Relaxed structures from a DFT study of SiH2Cl2 adsorbed on α-cristobalite SiO2(101) with 2.4 OSiMe3 and 2.4 OH per nm²

They can include metastable forms and reference structures, such as a clean host or a free molecule. Learned potentials proposed many of the starting structures, and made any amorphous part.

A slab (C12Cl2H50O64Si37), relaxed in r2SCAN+rVV10 with the first 40 atoms held:
165
Lattice="12.8567 0 0 -2.0524 12.6918 0 0 0 33" pbc="T T F"
H 7.08 2.814 5
H 3.353 5.987 5
H -0.375 9.16 5
H 8.755 12.333 5
H 1.73 0.184 5.474
H 10.859 3.357 5.474
H 7.132 6.53 5.474
H 3.405 9.703 5.474
O 5.86 1.102 6.332
O 2.133 4.275 6.332
O 11.262 7.448 6.332
O 7.535 10.621 6.332
Si 6.589 2.542 6.355
Si 2.862 5.715 6.355
Si -0.866 8.888 6.355
Si 8.264 12.061 6.355
Si 2.254 0.294 6.843
O 9.267 0.518 6.773
Si 11.383 3.467 6.843
O 5.539 3.691 6.773
Si 7.656 6.64 6.843
O 1.812 6.864 6.773
Si 3.929 9.813 6.843
O 10.941 10.037 6.773
O 0 2.816 6.898
O 9.129 5.989 6.898
O 5.402 9.162 6.898
O 1.675 12.335 6.898
Si 5.232 0.017 7.345
O 2.383 1.84 7.29
Si 1.505 3.19 7.345
O 11.512 5.013 7.29
Si 10.634 6.363 7.345
O 7.785 8.186 7.29
Si 6.907 9.536 7.345
O 4.058 11.358 7.29
O 7.806 2.577 7.414
O 4.078 5.75 7.414
O 0.351 8.923 7.414
O 9.48 12.096 7.414
Si 9.104 1.725 7.832
Si 5.376 4.891 7.846
Si 1.646 8.064 7.841
O 10.412 2.671 7.865
O 6.679 5.848 7.867
O 2.954 9.015 7.867
Si 10.778 11.236 7.851
O -0.773 12.189 7.866
O 5.272 0.641 8.834
O 1.552 3.811 8.841
O 10.737 7.009 8.818
O 6.882 10.114 8.872
O 8.878 1.15 9.315
O 5.184 4.286 9.329
O 1.419 7.455 9.316
O 10.579 10.646 9.342
O 9.571 5.101 10.148
Si 4.859 0.222 10.335
O 0.533 1.885 10.278
Si 1.141 3.379 10.341
Si 10.254 6.56 10.286
O 2.168 11.429 10.292
O 5.789 8.303 10.431
Si 6.487 9.76 10.407
O 11.114 0.629 10.605
Si 9.626 1.228 10.739
O 7.375 3.765 10.739
O 3.597 6.875 10.691
Si 5.864 4.326 10.793
Si 2.109 7.497 10.772
O 9.143 7.608 10.793
O -0.094 10.135 10.75
Si -1.611 10.682 10.817
O 3.734 1.236 10.894
O 0.018 4.387 10.92
O 5.453 10.827 11.043
Si 8.875 4.117 11.23
O 6.144 0.325 11.3
Si 12.564 0.903 11.267
O 9.722 2.744 11.309
O 2.412 3.455 11.333
O 11.486 6.561 11.326
Si 5.041 7.204 11.338
O 2.203 9.013 11.325
O 7.802 9.78 11.346
Si 1.404 10.412 11.292
O 5.915 5.841 11.369
O -1.565 12.19 11.404
O 8.773 0.342 11.762
O 4.994 3.404 11.785
O 1.228 6.604 11.781
Si 9.03 8.849 11.825
O 10.38 9.739 11.8
Si 3.635 2.531 11.857
Si -0.11 5.698 11.862
Si 5.348 12.195 11.905
O 8.918 4.786 12.71
O 12.444 1.519 12.761
H 8.591 5.686 12.815
O 4.884 7.791 12.846
O 1.42 10.967 12.822
H 12.058 2.394 12.868
H 1.048 11.833 13.016
O 8.798 8.211 13.281
O 3.388 2.033 13.366
H 7.636 2.43 13.448
O -0.315 5.242 13.388
O 5.156 11.999 13.487
H 4.781 7.172 13.575
H -0.132 8.203 13.632
H 10.989 8.011 13.846
H 5.983 2.044 13.918
H 3.199 5.083 13.891
H 2.088 8.419 14.035
H 6.006 9.499 13.954
H 10.014 0.474 14.135
H 6.714 6.257 14.112
C 7.018 2.042 14.261
C -0.906 7.864 14.328
H 3.668 10.329 14.296
H 7.357 10.573 14.295
H 4.803 4.48 14.361
H 0.685 3.335 14.519
C 6.823 9.687 14.645
Si 7.598 0.338 14.746
C 3.751 4.526 14.657
Si 8.014 8.285 14.747
Si 3.088 2.786 14.826
Si -0.589 6.095 14.802
Si 2.78 9.355 14.927
H 0.927 1.652 14.98
H 10.001 5.126 14.97
C 7.218 6.617 15.012
C 9.437 0.44 15.061
H 7.109 2.749 15.092
C 1.266 2.674 15.161
H -0.856 8.52 15.198
H 7.95 5.859 15.3
H 1.792 6.428 15.375
H 9.641 1.369 15.603
H 3.683 5.083 15.594
C 10.867 5.193 15.629
H 6.396 9.917 15.622
H 7.762 12.309 15.669
H 11.193 4.17 15.842
H 6.473 6.671 15.809
C 0.906 6.083 15.906
H 9.759 9.568 15.948
H 5.049 1.933 16.113
C 9.217 8.635 16.122
Cl 1.398 10.309 16.11
H 3.613 12.268 16.111
H 3.681 0.818 16.191
C 3.965 1.873 16.183
H 1.046 2.92 16.203
Cl 3.946 8.195 16.186
H 1.128 5.108 16.337
H 9.947 7.841 16.268
C 4.687 12.377 16.26
H 5.085 11.401 16.547
H 10.565 5.645 16.575
H 0.733 6.782 16.73
H 6.888 0.361 17.106
H 3.668 2.296 17.147
H 8.655 8.747 17.053

A slab (C12Cl2H50O64Si37), relaxed in r2SCAN+rVV10 with the first 40 atoms held:
165
Lattice="12.8567 0 0 -2.0524 12.6918 0 0 0 33" pbc="T T F"
H 7.08 2.814 5
H 3.353 5.987 5
H -0.375 9.16 5
H 8.755 12.333 5
H 1.73 0.184 5.474
H 10.859 3.357 5.474
H 7.132 6.53 5.474
H 3.405 9.703 5.474
O 5.86 1.102 6.332
O 2.133 4.275 6.332
O 11.262 7.448 6.332
O 7.535 10.621 6.332
Si 6.589 2.542 6.355
Si 2.862 5.715 6.355
Si -0.866 8.888 6.355
Si 8.264 12.061 6.355
Si 2.254 0.294 6.843
O 9.267 0.518 6.773
Si 11.383 3.467 6.843
O 5.539 3.691 6.773
Si 7.656 6.64 6.843
O 1.812 6.864 6.773
Si 3.929 9.813 6.843
O 10.941 10.037 6.773
O 0 2.816 6.898
O 9.129 5.989 6.898
O 5.402 9.162 6.898
O 1.675 12.335 6.898
Si 5.232 0.017 7.345
O 2.383 1.84 7.29
Si 1.505 3.19 7.345
O 11.512 5.013 7.29
Si 10.634 6.363 7.345
O 7.785 8.186 7.29
Si 6.907 9.536 7.345
O 4.058 11.358 7.29
O 7.806 2.577 7.414
O 4.078 5.75 7.414
O 0.351 8.923 7.414
O 9.48 12.096 7.414
Si 9.105 1.722 7.836
Si 5.377 4.893 7.844
Si 1.648 8.068 7.841
O 10.411 2.672 7.865
O 6.681 5.845 7.865
O 2.956 9.016 7.865
Si 10.778 11.234 7.853
O -0.774 12.189 7.866
O 5.26 0.64 8.836
O 10.668 7.002 8.831
O 6.928 10.157 8.842
O 1.54 3.791 8.852
O 8.897 1.119 9.312
O 5.183 4.293 9.328
O 1.434 7.484 9.327
O 10.585 10.634 9.341
O 9.639 5.049 10.214
Si 4.854 0.178 10.327
O 0.53 1.861 10.31
Si 10.266 6.537 10.324
O 5.894 8.214 10.251
Si 6.519 9.702 10.338
O 2.148 11.392 10.251
Si 1.152 3.35 10.358
O 11.122 0.583 10.656
O 7.395 3.771 10.704
O 3.643 6.936 10.666
Si 9.619 1.153 10.752
Si 5.882 4.319 10.784
Si 2.142 7.512 10.777
O -0.099 10.078 10.76
Si -1.609 10.647 10.818
O 3.747 1.178 10.946
O 9.154 7.532 10.943
O 0.041 4.351 10.969
O 5.411 10.699 10.965
O 6.149 0.233 11.282
Si 12.58 0.865 11.3
O 9.691 2.66 11.34
O 2.445 3.415 11.324
Si 8.889 4.058 11.253
O 11.564 6.578 11.277
Si 5.116 7.22 11.267
O 7.801 9.751 11.31
Si 1.392 10.409 11.298
O 5.922 5.825 11.383
O 2.201 9.011 11.391
O -1.54 12.154 11.409
O 8.76 0.213 11.73
O 5.036 3.361 11.761
O 1.298 6.564 11.761
O 10.367 9.721 11.802
Si 5.337 12.057 11.848
Si 3.669 2.507 11.868
Si -0.066 5.702 11.856
Si 9.009 8.845 11.885
O 12.5 1.444 12.814
O 8.914 4.673 12.752
O 5.066 7.828 12.77
O 1.38 11.063 12.786
H 8.424 5.482 12.923
H 4.676 8.699 12.9
H 1.262 12.017 12.858
H 12.136 2.322 12.963
O 3.448 2.051 13.394
O -0.291 5.328 13.401
O 8.705 8.391 13.387
O 5.129 11.721 13.403
H 7.699 2.134 13.527
H -0.174 8.424 13.479
H 11.005 7.985 13.817
H 6 1.823 13.894
H 3.808 5.109 13.923
C -0.845 7.994 14.228
H -1.567 10.771 14.201
H 1.844 0.131 14.342
H 9.879 0.331 14.316
C 7.015 1.747 14.288
H 6.813 6.09 14.275
H 6.35 9.908 14.32
H 0.995 3.723 14.384
H 5.251 4.244 14.456
H 2.145 6.896 14.588
C 4.209 4.457 14.704
Si -0.25 6.319 14.749
Si 5.418 12.688 14.741
Si 3.265 2.857 14.85
Si 8.027 8.151 14.882
H 8.374 5.656 15.017
C 7.543 6.361 15.044
H 0.935 2.12 15.111
C 1.448 3.081 15.139
H -0.835 8.665 15.087
C 6.496 9.182 15.119
Si -0.872 11.732 15.067
H 7.096 2.413 15.152
H 5.609 8.547 15.157
C 7.231 12.675 15.164
C 1.481 6.562 15.388
H 7.607 11.695 15.457
H 4.196 5.022 15.639
H 10.491 5.413 15.639
H 1.918 5.678 15.847
H 3.311 11.96 15.784
H 9.473 0.668 15.995
C 11.516 5.494 16.008
H 7.038 6.226 16.005
H 1.263 3.522 16.121
H 1.455 7.356 16.141
H 6.559 9.731 16.06
H 9.61 9.651 16.055
C 4.358 11.982 16.091
H 5.045 1.736 16.179
C 3.963 1.832 16.232
H 11.871 4.483 16.215
H 10.138 7.97 16.204
C 9.266 8.622 16.188
Cl 0.539 10.759 16.194
H 3.536 0.828 16.267
H 4.656 10.957 16.314
Cl 10.618 12.551 16.355
H 11.496 6.044 16.952
H 4.425 12.562 17.014
H 3.718 2.319 17.181
H 8.787 8.564 17.169

A slab (C12Cl2H50O64Si37), relaxed in r2SCAN+rVV10 with the first 40 atoms held:
165
Lattice="12.8567 0 0 -2.0524 12.6918 0 0 0 33" pbc="T T F"
H 7.08 2.814 5
H 3.353 5.987 5
H -0.375 9.16 5
H 8.755 12.333 5
H 1.73 0.184 5.474
H 10.859 3.357 5.474
H 7.132 6.53 5.474
H 3.405 9.703 5.474
O 5.86 1.102 6.332
O 2.133 4.275 6.332
O 11.262 7.448 6.332
O 7.535 10.621 6.332
Si 6.589 2.542 6.355
Si 2.862 5.715 6.355
Si -0.866 8.888 6.355
Si 8.264 12.061 6.355
Si 2.254 0.294 6.843
O 9.267 0.518 6.773
Si 11.383 3.467 6.843
O 5.539 3.691 6.773
Si 7.656 6.64 6.843
O 1.812 6.864 6.773
Si 3.929 9.813 6.843
O 10.941 10.037 6.773
O 0 2.816 6.898
O 9.129 5.989 6.898
O 5.402 9.162 6.898
O 1.675 12.335 6.898
Si 5.232 0.017 7.345
O 2.383 1.84 7.29
Si 1.505 3.19 7.345
O 11.512 5.013 7.29
Si 10.634 6.363 7.345
O 7.785 8.186 7.29
Si 6.907 9.536 7.345
O 4.058 11.358 7.29
O 7.806 2.577 7.414
O 4.078 5.75 7.414
O 0.351 8.923 7.414
O 9.48 12.096 7.414
Si 9.105 1.722 7.835
Si 5.377 4.893 7.844
Si 1.648 8.068 7.841
O 10.411 2.672 7.865
O 6.681 5.845 7.865
O 2.956 9.016 7.865
Si 10.778 11.234 7.853
O -0.774 12.189 7.866
O 5.26 0.64 8.836
O 10.668 7.002 8.83
O 6.927 10.156 8.843
O 1.54 3.791 8.851
O 8.896 1.119 9.311
O 5.182 4.295 9.329
O 1.434 7.484 9.327
O 10.585 10.634 9.341
O 9.632 5.053 10.212
O 2.14 11.395 10.25
Si 4.849 0.18 10.326
O 0.524 1.864 10.309
Si 10.261 6.54 10.323
O 5.887 8.217 10.254
Si 6.514 9.704 10.339
Si 1.148 3.353 10.358
O 11.118 0.584 10.66
O 7.391 3.771 10.71
O 3.639 6.936 10.673
Si 9.616 1.155 10.752
Si 5.878 4.321 10.786
Si 2.138 7.514 10.779
O -0.103 10.078 10.765
Si -1.612 10.649 10.82
O 3.742 1.183 10.941
O 9.149 7.537 10.937
O 0.037 4.357 10.963
O 5.407 10.704 10.963
O 6.142 0.235 11.286
Si 12.577 0.867 11.301
O 9.69 2.663 11.338
O 2.438 3.418 11.328
Si 8.886 4.061 11.254
O 11.556 6.58 11.279
Si 5.112 7.223 11.27
O 7.794 9.753 11.314
Si 1.389 10.412 11.299
O 5.919 5.828 11.384
O 2.199 9.015 11.39
O -1.542 12.157 11.408
O 8.753 0.219 11.73
O 5.029 3.366 11.762
O 1.291 6.57 11.763
O 10.361 9.725 11.803
Si 5.332 12.06 11.849
Si 3.664 2.51 11.868
Si -0.071 5.704 11.854
Si 9.004 8.848 11.884
O 12.5 1.446 12.815
O 8.917 4.676 12.753
O 5.064 7.829 12.774
O 1.38 11.067 12.787
H 8.424 5.483 12.924
H 4.671 8.697 12.907
H 1.264 12.02 12.859
H 12.133 2.322 12.965
O 3.445 2.048 13.392
O -0.295 5.324 13.398
O 8.703 8.387 13.386
O 5.127 11.725 13.404
H 7.694 2.141 13.528
H -0.178 8.422 13.486
H 10.999 7.978 13.812
H 6 1.822 13.909
H 3.807 5.104 13.935
C -0.854 7.987 14.23
H -1.576 10.768 14.208
H 1.838 0.127 14.347
H 9.886 0.362 14.297
C 7.019 1.75 14.294
H 6.796 6.09 14.253
H 6.349 9.902 14.309
H 0.994 3.719 14.385
H 5.248 4.237 14.469
H 2.138 6.888 14.588
Si 7.484 0 14.739
C 4.205 4.449 14.715
Si -0.258 6.312 14.748
Si 3.261 2.849 14.851
Si 8.02 8.142 14.878
H 8.346 5.644 15.012
C 7.52 6.356 15.03
H 0.928 2.115 15.108
C 1.444 3.074 15.14
H -0.85 8.655 15.091
C 6.501 9.189 15.119
Si -0.87 11.723 15.073
C 7.25 12.679 15.141
H 7.105 2.413 15.159
H 5.609 8.563 15.18
C 1.473 6.555 15.389
H 7.637 11.696 15.405
H 10.482 5.407 15.636
H 4.19 5.01 15.652
H 1.909 5.671 15.849
H 3.338 11.96 15.807
H 9.497 0.653 15.987
C 11.507 5.483 16.003
H 7.004 6.224 15.986
H 6.581 9.754 16.049
H 1.26 3.514 16.122
H 1.447 7.35 16.141
H 9.61 9.621 16.069
C 4.388 11.987 16.103
H 5.041 1.727 16.18
C 3.958 1.817 16.229
H 11.86 4.468 16.201
H 10.127 7.936 16.206
C 9.259 8.593 16.191
Cl 0.551 10.743 16.179
H 3.537 0.81 16.254
H 4.691 10.964 16.331
Cl 10.635 12.536 16.381
H 11.493 6.024 16.951
H 4.464 12.574 17.021
H 3.706 2.295 17.18
H 8.775 8.53 17.169

A slab (C12Cl2H50O64Si37), relaxed in r2SCAN+rVV10 with the first 40 atoms held:
165
Lattice="12.8567 0 0 -2.0524 12.6918 0 0 0 33" pbc="T T F"
H 7.08 2.814 5
H 3.353 5.987 5
H -0.375 9.16 5
H 8.755 12.333 5
H 1.73 0.184 5.474
H 10.859 3.357 5.474
H 7.132 6.53 5.474
H 3.405 9.703 5.474
O 5.86 1.102 6.332
O 2.133 4.275 6.332
O 11.262 7.448 6.332
O 7.535 10.621 6.332
Si 6.589 2.542 6.355
Si 2.862 5.715 6.355
Si -0.866 8.888 6.355
Si 8.264 12.061 6.355
Si 2.254 0.294 6.843
O 9.267 0.518 6.773
Si 11.383 3.467 6.843
O 5.539 3.691 6.773
Si 7.656 6.64 6.843
O 1.812 6.864 6.773
Si 3.929 9.813 6.843
O 10.941 10.037 6.773
O 0 2.816 6.898
O 9.129 5.989 6.898
O 5.402 9.162 6.898
O 1.675 12.335 6.898
Si 5.232 0.017 7.345
O 2.383 1.84 7.29
Si 1.505 3.19 7.345
O 11.512 5.013 7.29
Si 10.634 6.363 7.345
O 7.785 8.186 7.29
Si 6.907 9.536 7.345
O 4.058 11.358 7.29
O 7.806 2.577 7.414
O 4.078 5.75 7.414
O 0.351 8.923 7.414
O 9.48 12.096 7.414
Si 9.104 1.726 7.832
Si 5.376 4.892 7.849
Si 1.645 8.065 7.841
O 10.413 2.67 7.865
O 6.682 5.845 7.865
O 2.955 9.014 7.867
Si 10.778 11.235 7.853
O -0.773 12.189 7.865
O 5.269 0.629 8.839
O 1.556 3.803 8.843
O 10.716 6.989 8.83
O 6.906 10.152 8.856
O 8.873 1.147 9.312
O 5.179 4.309 9.34
O 1.405 7.469 9.319
O 10.589 10.634 9.341
O 9.634 5.033 10.181
Si 4.875 0.182 10.338
O 0.57 1.845 10.273
Si 1.164 3.345 10.342
Si 10.279 6.512 10.306
O 5.853 8.226 10.255
O 2.172 11.393 10.285
Si 6.512 9.7 10.363
O 11.129 0.635 10.58
O 3.614 6.893 10.629
Si 9.624 1.182 10.736
O 7.374 3.795 10.725
Si 5.859 4.338 10.807
Si 2.118 7.481 10.764
O -0.091 10.113 10.77
Si -1.612 10.654 10.822
O 3.77 1.196 10.93
O 0.034 4.336 10.936
O 9.156 7.526 10.859
O 5.432 10.69 11.065
O 6.182 0.244 11.278
Si 12.575 0.884 11.26
O 2.442 3.421 11.323
Si 8.874 4.082 11.252
O 11.537 6.537 11.313
Si 5.066 7.225 11.255
O 7.805 9.71 11.326
Si 1.409 10.391 11.305
O 9.665 2.677 11.364
O 5.892 5.846 11.412
O 2.21 8.987 11.36
O -1.578 12.159 11.417
O 8.808 0.208 11.711
O 5.014 3.384 11.788
O 1.273 6.551 11.767
Si 9.033 8.801 11.849
O 10.379 9.697 11.791
Si 3.659 2.507 11.872
Si -0.075 5.66 11.863
Si 5.369 12.094 11.885
O 12.448 1.507 12.749
O 8.903 4.753 12.731
O 4.934 7.893 12.734
H 4.582 8.79 12.733
H 8.475 5.608 12.846
O 1.449 10.96 12.827
H 12.079 2.389 12.854
H 1.085 11.829 13.021
H 7.547 2.319 13.345
O 8.785 8.231 13.325
O 3.403 2.017 13.38
O -0.284 5.213 13.39
O 5.184 11.895 13.468
H -0.097 8.156 13.607
H 11.024 7.979 13.838
H 5.923 1.918 13.897
H 3.295 5.069 13.972
H 10.015 0.389 14.085
C 6.97 1.944 14.195
H 6.461 6.432 14.223
H 2.098 8.297 14.236
C -0.867 7.832 14.315
H 5.979 9.486 14.288
H 3.664 10.185 14.403
H 0.71 3.313 14.529
H 4.861 4.416 14.464
H 7.369 10.547 14.476
Si 7.6 0.27 14.712
C 3.803 4.471 14.736
Si -0.564 6.063 14.804
Si 8.048 8.23 14.817
Si 3.106 2.747 14.855
C 6.879 9.656 14.871
C 9.438 0.431 15.011
H 0.935 1.625 14.976
H 7.083 2.677 14.999
H 9.995 5.158 14.986
C 7.181 6.598 15.027
H 7.866 5.749 15.073
Si 2.765 9.267 15.113
C 1.28 2.642 15.171
H -0.808 8.5 15.175
H 1.831 6.303 15.403
H 9.627 1.411 15.461
C 10.884 5.162 15.617
H 3.732 5.012 15.682
H 7.779 12.369 15.693
H 11.188 4.12 15.758
C 0.917 6.031 15.928
H 6.579 9.862 15.9
H 6.613 6.608 15.961
H 9.847 9.438 16.014
H 5.046 1.847 16.138
Cl 1.355 10.332 16.15
H 3.629 12.216 16.101
H 3.675 0.732 16.171
C 3.961 1.786 16.195
H 1.05 2.88 16.212
H 10.037 7.698 16.244
C 9.307 8.499 16.161
C 4.705 12.316 16.237
H 1.078 5.066 16.405
Cl 3.895 8.225 16.475
H 5.102 11.34 16.522
H 10.626 5.563 16.599
H 0.765 6.772 16.72
H 6.92 0.304 17.078
H 8.778 8.568 17.116
H 3.655 2.183 17.167

A slab (C12Cl2H50O64Si37), relaxed in r2SCAN+rVV10 with the first 40 atoms held:
165
Lattice="12.8567 0 0 -2.0524 12.6918 0 0 0 33" pbc="T T F"
H 7.08 2.814 5
H 3.353 5.987 5
H -0.375 9.16 5
H 8.755 12.333 5
H 1.73 0.184 5.474
H 10.859 3.357 5.474
H 7.132 6.53 5.474
H 3.405 9.703 5.474
O 5.86 1.102 6.332
O 2.133 4.275 6.332
O 11.262 7.448 6.332
O 7.535 10.621 6.332
Si 6.589 2.542 6.355
Si 2.862 5.715 6.355
Si -0.866 8.888 6.355
Si 8.264 12.061 6.355
Si 2.254 0.294 6.843
O 9.267 0.518 6.773
Si 11.383 3.467 6.843
O 5.539 3.691 6.773
Si 7.656 6.64 6.843
O 1.812 6.864 6.773
Si 3.929 9.813 6.843
O 10.941 10.037 6.773
O 0 2.816 6.898
O 9.129 5.989 6.898
O 5.402 9.162 6.898
O 1.675 12.335 6.898
Si 5.232 0.017 7.345
O 2.383 1.84 7.29
Si 1.505 3.19 7.345
O 11.512 5.013 7.29
Si 10.634 6.363 7.345
O 7.785 8.186 7.29
Si 6.907 9.536 7.345
O 4.058 11.358 7.29
O 7.806 2.577 7.414
O 4.078 5.75 7.414
O 0.351 8.923 7.414
O 9.48 12.096 7.414
Si 9.102 1.718 7.849
Si 5.374 4.891 7.846
Si 1.649 8.073 7.828
O 10.409 2.669 7.867
O 6.683 5.839 7.866
O 2.959 9.015 7.864
Si 10.775 11.234 7.852
O -0.775 12.189 7.866
O 5.306 0.636 8.839
O 10.684 6.969 8.842
O 7.021 10.161 8.827
O 1.473 3.787 8.867
O 8.891 1.128 9.336
O 5.141 4.306 9.331
O 1.408 7.503 9.309
O 10.567 10.633 9.338
O 2.055 11.415 10.144
O 5.958 8.179 10.159
Si 4.823 0.166 10.305
O 9.667 5.036 10.3
Si 10.28 6.534 10.342
Si 6.552 9.676 10.287
O 0.421 1.922 10.372
Si 1.101 3.388 10.396
O 3.66 6.996 10.565
O 7.356 3.807 10.652
Si 2.166 7.568 10.726
O 11.043 0.586 10.776
Si 9.531 1.142 10.82
Si 5.841 4.337 10.787
O -0.136 10.077 10.774
Si -1.64 10.664 10.819
O 5.39 10.681 10.779
O 3.738 1.213 10.873
O 9.154 7.55 10.899
O 0.052 4.405 11.107
Si 5.121 7.258 11.199
Si 1.367 10.442 11.244
O 6.055 0.119 11.348
O 2.431 3.423 11.314
Si 8.819 4.07 11.291
O 11.565 6.625 11.313
O 2.22 9.072 11.332
Si 12.526 0.878 11.357
O 9.563 2.642 11.436
O 5.867 5.84 11.396
O 7.76 9.731 11.351
O -1.561 12.179 11.383
O 1.346 6.624 11.722
O 8.645 0.179 11.767
Si 3.65 2.505 11.841
O 5.016 3.37 11.78
O 10.329 9.753 11.812
Si 5.278 11.926 11.804
Si -0.031 5.81 11.916
Si 9.001 8.834 11.878
O 5.032 7.954 12.657
H 4.759 8.875 12.735
O 1.419 11.136 12.713
O 8.721 4.707 12.778
H 1.008 12.002 12.814
O 12.5 1.404 12.891
H 8.415 5.616 12.86
H 12.154 2.284 13.082
H 0.072 8.735 13.188
O 3.399 1.979 13.339
O 5.105 11.28 13.269
O 8.73 8.296 13.357
O -0.178 5.669 13.516
H 7.263 1.481 13.946
H 2.664 7.096 13.939
H 5.546 1.111 14.005
H 11.409 8.423 14.006
C -0.366 8.44 14.143
H 1.222 3.904 14.332
H 9.403 1.315 14.414
H 4.342 4.738 14.408
C 6.487 0.996 14.544
Si 0.29 6.787 14.683
Cl 11.056 3.603 14.768
H 6.145 9.22 14.759
Si 4.826 11.889 14.797
Si 3.252 2.572 14.891
C 2.142 6.85 14.864
H 6.011 7.473 14.857
H -0.122 9.225 14.863
H 2.53 10.968 14.93
H 0.836 2.342 15.05
H 5.532 3.562 14.953
H 9.779 6.096 15.021
Si 8.376 8.147 14.97
C 1.522 3.19 15.099
C 4.516 3.924 15.118
H 8.078 5.697 15.196
H 2.539 5.906 15.239
C 6.551 8.336 15.248
H 7.267 11.736 15.264
H 9.327 10.399 15.399
H 6.419 1.538 15.487
Si 10.107 1.973 15.521
C 8.845 6.422 15.479
H 3.743 9.825 15.516
C 3.444 10.878 15.518
H 2.392 7.621 15.599
H 2.772 0.338 15.792
C 9.357 9.43 15.902
C 6.352 11.695 15.858
H 10.405 9.142 15.998
C 3.438 1.156 16.085
H 1.391 3.667 16.074
H 4.464 4.348 16.124
H 4.444 0.755 16.171
H 11.086 1.095 16.187
C -0.402 6.304 16.342
H 6.346 8.408 16.32
H 11.368 6.317 16.387
H 6.356 10.752 16.403
H -0.067 5.313 16.65
H 8.962 6.355 16.565
H 3.23 11.158 16.552
H 6.389 12.496 16.601
Cl 8.767 2.621 16.932
H 8.955 9.566 16.909
H 3.12 1.486 17.078
H -0.029 7.023 17.078

A slab (C12H48O64Si36), relaxed in r2SCAN+rVV10 with the first 40 atoms held:
160
Lattice="12.8567 0 0 -2.0524 12.6918 0 0 0 29" pbc="T T F"
H 7.08 2.814 5
H 3.353 5.987 5
H -0.375 9.16 5
H 8.755 12.333 5
H 1.73 0.184 5.474
H 10.859 3.357 5.474
H 7.132 6.53 5.474
H 3.405 9.703 5.474
O 5.86 1.102 6.332
O 2.133 4.275 6.332
O 11.262 7.448 6.332
O 7.535 10.621 6.332
Si 6.589 2.542 6.355
Si 2.862 5.715 6.355
Si -0.866 8.888 6.355
Si 8.264 12.061 6.355
Si 2.254 0.294 6.843
O 9.267 0.518 6.773
Si 11.383 3.467 6.843
O 5.539 3.691 6.773
Si 7.656 6.64 6.843
O 1.812 6.864 6.773
Si 3.929 9.813 6.843
O 10.941 10.037 6.773
O 0 2.816 6.898
O 9.129 5.989 6.898
O 5.402 9.162 6.898
O 1.675 12.335 6.898
Si 5.232 0.017 7.345
O 2.383 1.84 7.29
Si 1.505 3.19 7.345
O 11.512 5.013 7.29
Si 10.634 6.363 7.345
O 7.785 8.186 7.29
Si 6.907 9.536 7.345
O 4.058 11.358 7.29
O 7.806 2.577 7.414
O 4.078 5.75 7.414
O 0.351 8.923 7.414
O 9.48 12.096 7.414
Si 9.104 1.723 7.833
Si 5.376 4.891 7.845
Si 1.649 8.067 7.841
O 10.411 2.672 7.866
O 6.68 5.846 7.867
O 2.957 9.016 7.866
Si 10.777 11.235 7.853
O -0.774 12.189 7.865
O 5.28 0.638 8.833
O 1.536 3.811 8.844
O 10.678 7.006 8.827
O 6.918 10.138 8.854
O 8.881 1.131 9.31
O 5.18 4.281 9.326
O 1.444 7.474 9.325
O 10.576 10.648 9.344
O 9.545 5.111 10.205
O 2.108 11.427 10.247
Si 4.822 0.208 10.318
O 0.459 1.907 10.268
Si 1.103 3.386 10.342
Si 10.219 6.579 10.313
O 5.84 8.27 10.332
Si 6.485 9.753 10.366
O 11.081 0.582 10.668
O 3.608 6.919 10.749
O 3.704 1.247 10.847
Si 9.593 1.193 10.752
O 7.356 3.745 10.763
Si 5.849 4.319 10.796
Si 2.115 7.536 10.791
O -0.122 10.112 10.778
Si -1.625 10.692 10.825
O -0.002 4.41 10.931
O 9.124 7.619 10.879
O 5.401 10.802 10.939
O 6.078 0.28 11.324
Si 12.543 0.904 11.28
O 9.708 2.714 11.305
O 2.371 3.44 11.341
Si 8.86 4.087 11.256
O 11.487 6.6 11.308
Si 5.09 7.23 11.307
Si 1.375 10.438 11.305
O 5.914 5.837 11.359
O 2.183 9.042 11.366
O 7.759 9.803 11.354
O -1.55 12.209 11.39
O 8.697 0.319 11.751
Si 3.608 2.521 11.835
O 4.959 3.408 11.784
O 1.232 6.621 11.777
O 10.339 9.786 11.818
Si -0.117 5.737 11.852
Si 8.991 8.895 11.871
Si 5.295 12.126 11.864
O 12.467 1.526 12.776
O 8.915 4.699 12.759
O 5.074 7.912 12.779
O 1.392 11.072 12.798
H 12.076 2.398 12.885
H 8.466 5.535 12.918
H 1.064 11.968 12.919
O 3.369 1.979 13.332
O -0.328 5.334 13.395
O 8.738 8.364 13.362
O 5.131 11.815 13.431
H 7.575 2.285 13.492
H 4.644 7.459 13.508
H -0.069 8.406 13.575
H 11.075 8.109 13.875
H 5.952 1.827 13.999
H 3.644 4.945 14.107
H 6.705 6.175 14.095
H 6.069 9.605 14.191
C 6.998 1.839 14.305
C -0.787 8.019 14.306
H 7.925 12.083 14.294
H 9.873 1.136 14.432
H 0.856 3.495 14.458
H 5.119 4.101 14.594
Si 7.627 0.125 14.692
C 9.493 0.199 14.846
Si 3.153 2.637 14.846
Si -0.326 6.28 14.771
H 2.086 6.781 14.778
Si 8.012 8.167 14.837
C 4.07 4.265 14.851
C 7.344 6.426 14.947
H 8.122 5.664 15.026
H 0.845 1.839 15.059
C 6.649 9.394 15.088
H 7.098 2.502 15.169
C 1.333 2.811 15.161
H -0.737 8.677 15.176
H 10.357 5.363 15.505
C 1.381 6.377 15.51
H 7.065 10.331 15.458
H 4.029 4.763 15.822
H 6.724 6.338 15.844
H 9.82 0.138 15.887
H 3.474 0.449 15.938
H 1.76 5.421 15.862
C 11.361 5.415 15.93
H 5.96 9.022 15.852
H 3.729 11.881 16.04
H 4.937 1.425 16.089
C 3.85 1.462 16.104
H 11.704 4.388 16.082
H 9.717 9.447 16.077
H 1.151 3.176 16.175
H 10.058 7.719 16.208
C 9.262 8.459 16.184
C 4.774 12.131 16.227
H 1.362 7.068 16.358
H 5.277 11.229 16.573
H 11.299 5.896 16.908
H 6.857 0.171 17.039
H 3.539 1.766 17.107
H 8.751 8.434 17.151
